Relaxed crystal structures

ScGa3 (Pm-3m), relaxed in PBE:
{"group": "Pm-3m", "cell": {"a": 4.12}, "sites": [["Sc", "1a", 0, 0, 0], ["Ga", "3c", 0, 0.5, 0.5]]}

ScGa (Cmcm), relaxed in PBE:
{"group": "Cmcm", "cell": {"a": 4.047, "b": 10.259, "c": 3.89}, "sites": [["Sc", "4c", 0, 0.1387, 0.25], ["Ga", "4c", 0, 0.4182, 0.25]]}

ScPtGa (Pnma), relaxed in PBE:
{"group": "Pnma", "cell": {"a": 6.369, "b": 4.374, "c": 7.583}, "sites": [["Sc", "4c", 0.0096, 0.25, 0.7086], ["Ga", "4c", 0.1887, 0.25, 0.0786], ["Pt", "4c", 0.2659, 0.25, 0.4081]]}

ScCoGa5 (P4/mmm), relaxed in PBE:
{"group": "P4/mmm", "cell": {"a": 4.148, "c": 6.641}, "sites": [["Sc", "1a", 0, 0, 0], ["Co", "1b", 0, 0, 0.5], ["Ga", "1c", 0.5, 0.5, 0], ["Ga", "4i", 0, 0.5, 0.3034]]}

ScZrGa2 (I41md), relaxed in PBE:
{"group": "I4_1md", "cell": {"a": 3.928, "c": 20.469}, "sites": [["Sc", "4a", 0, 0, 0.306], ["Zr", "4a", 0, 0, 0.6979], ["Ga", "4a", 0, 0, 0.1687], ["Ga", "4a", 0, 0, 0.8368]]}

ScGa (I41/amd), relaxed in PBE:
{"group": "I4_1/amd", "origin": 2, "cell": {"a": 3.975, "c": 20.419}, "sites": [["Sc", "8e", 0, 0.25, 0.0696], ["Ga", "8e", 0, 0.25, 0.2095]]}

ScNbGa (P4/nmm), relaxed in PBE:
{"group": "P4/nmm", "origin": 2, "cell": {"a": 3.933, "c": 7.575}, "sites": [["Nb", "2a", 0.75, 0.25, 0], ["Ga", "2c", 0.25, 0.25, 0.268], ["Sc", "2c", 0.25, 0.25, 0.6555]]}

ScNbGa (I4/mmm), relaxed in PBE:
{"group": "I4/mmm", "cell": {"a": 3.894, "c": 15.342}, "sites": [["Nb", "4c", 0, 0.5, 0], ["Ga", "4e", 0, 0, 0.134], ["Sc", "4e", 0, 0, 0.3248]]}

ScTaGa (P4/nmm), relaxed in PBE:
{"group": "P4/nmm", "origin": 2, "cell": {"a": 3.948, "c": 7.537}, "sites": [["Ta", "2a", 0.75, 0.25, 0], ["Ga", "2c", 0.25, 0.25, 0.2684], ["Sc", "2c", 0.25, 0.25, 0.6588]]}

ScReGa (P4/nmm), relaxed in PBE:
{"group": "P4/nmm", "origin": 2, "cell": {"a": 3.806, "c": 7.287}, "sites": [["Re", "2a", 0.75, 0.25, 0], ["Ga", "2c", 0.25, 0.25, 0.261], ["Sc", "2c", 0.25, 0.25, 0.6543]]}

Sc2TaGa2 (I41/amd), relaxed in PBE:
{"group": "I4_1/amd", "origin": 1, "cell": {"a": 3.956, "c": 50.602}, "sites": [["Ta", "4a", 0, 0, 0], ["Ta", "4b", 0, 0, 0.5], ["Ga", "8e", 0, 0, 0.2101], ["Ga", "8e", 0, 0, 0.3586], ["Sc", "8e", 0, 0, 0.301], ["Sc", "8e", 0, 0, 0.153]]}

ScNb2Ga2 (P4/nmm), relaxed in PBE:
{"group": "P4/nmm", "origin": 2, "cell": {"a": 3.953, "c": 11.76}, "sites": [["Nb", "4f", 0.75, 0.25, 0.178], ["Ga", "2c", 0.25, 0.25, 0.9987], ["Ga", "2c", 0.25, 0.25, 0.3504], ["Sc", "2c", 0.25, 0.25, 0.5995]]}

ScV2Ga4 (I4/mmm), relaxed in PBE:
{"group": "I4/mmm", "cell": {"a": 6.496, "c": 5.202}, "sites": [["Sc", "2a", 0, 0, 0], ["V", "4d", 0, 0.5, 0.25], ["Ga", "8h", 0.3001, 0.3001, 0]]}
